Relaxed surfaces of TaRu3 (Pm-3m)

Miller indices refer to the conventional cell with roughly a = 3.9 Å. A slab's termination, or an adsorbate's site, needn't be the most stable one. Unless it was free, the lattice is the bulk crystal's, which may come from another functional.

A (111) slab with N added as an adsorbate (NRu12Ta4), relaxed in RPBE with the first 8 atoms held:
17
Lattice="5.5385 0 0 2.7692 4.7965 0 0 0 21.6832" pbc="T T F"
Ru 2.769 0.004 6.261
Ru 1.388 2.396 6.261
Ru 4.15 2.396 6.261
Ta 0 0 6.359
Ru 1.378 0.795 8.434
Ru 4.161 0.795 8.434
Ru 2.769 3.206 8.434
Ta 5.538 3.198 8.416
Ru 5.539 1.594 10.725
Ru 4.15 3.999 10.725
Ru 6.927 3.999 10.725
Ta 2.769 1.599 10.772
Ta 0 0 12.729
Ru 4.18 2.413 13.006
Ru 6.898 2.413 13.006
Ru 5.539 4.767 13.006
N 2.769 1.599 14.005

A (111) slab with N added as an adsorbate (NRu12Ta4), relaxed in RPBE with the first 8 atoms held:
17
Lattice="5.5385 0 0 2.7692 4.7965 0 0 0 21.6832" pbc="T T F"
Ru 2.769 0.004 6.261
Ru 1.388 2.396 6.261
Ru 4.15 2.396 6.261
Ta 0 0 6.359
Ru 1.378 0.795 8.434
Ru 4.161 0.795 8.434
Ru 2.769 3.206 8.434
Ta 5.538 3.198 8.416
Ta 2.769 1.599 10.684
Ru 5.542 1.61 10.75
Ru 4.165 3.995 10.75
Ru 6.942 4.008 10.766
Ru 4.115 2.376 12.841
Ta 0.041 0.024 12.902
Ru 2.741 0.031 12.981
Ru 1.397 2.358 12.981
N 6.844 3.951 14.034

A (111) slab with O added as an adsorbate (ORu12Ta4), relaxed in RPBE with the first 8 atoms held:
17
Lattice="5.5385 0 0 2.7692 4.7965 0 0 0 21.6832" pbc="T T F"
Ru 2.769 0.004 6.261
Ru 1.388 2.396 6.261
Ru 4.15 2.396 6.261
Ta 0 0 6.359
Ru 1.378 0.795 8.434
Ru 4.161 0.795 8.434
Ru 2.769 3.206 8.434
Ta 5.538 3.198 8.416
Ru 5.539 1.584 10.741
Ru 4.162 3.978 10.735
Ru 6.915 3.978 10.735
Ta 2.77 1.594 10.754
Ta 2.769 4.781 12.873
Ru 5.538 4.777 12.868
Ru 1.463 2.421 12.958
Ru 4.076 2.421 12.958
O 5.538 1.548 14.123

A (111) slab with O added as an adsorbate (ORu12Ta4), relaxed in RPBE with the first 8 atoms held:
17
Lattice="5.5385 0 0 2.7692 4.7965 0 0 0 21.6832" pbc="T T F"
Ru 2.769 0.004 6.261
Ru 1.388 2.396 6.261
Ru 4.15 2.396 6.261
Ta 0 0 6.359
Ru 1.378 0.795 8.434
Ru 4.161 0.795 8.434
Ru 2.769 3.206 8.434
Ta 5.538 3.198 8.416
Ta 2.769 1.619 10.739
Ru 5.538 1.604 10.685
Ru 4.156 4.004 10.753
Ru 6.921 4.004 10.753
Ru 2.769 0.082 12.867
Ta 2.769 4.787 12.913
Ru 4.264 2.417 12.974
Ru 6.813 2.417 12.974
O 2.769 3.247 14.183
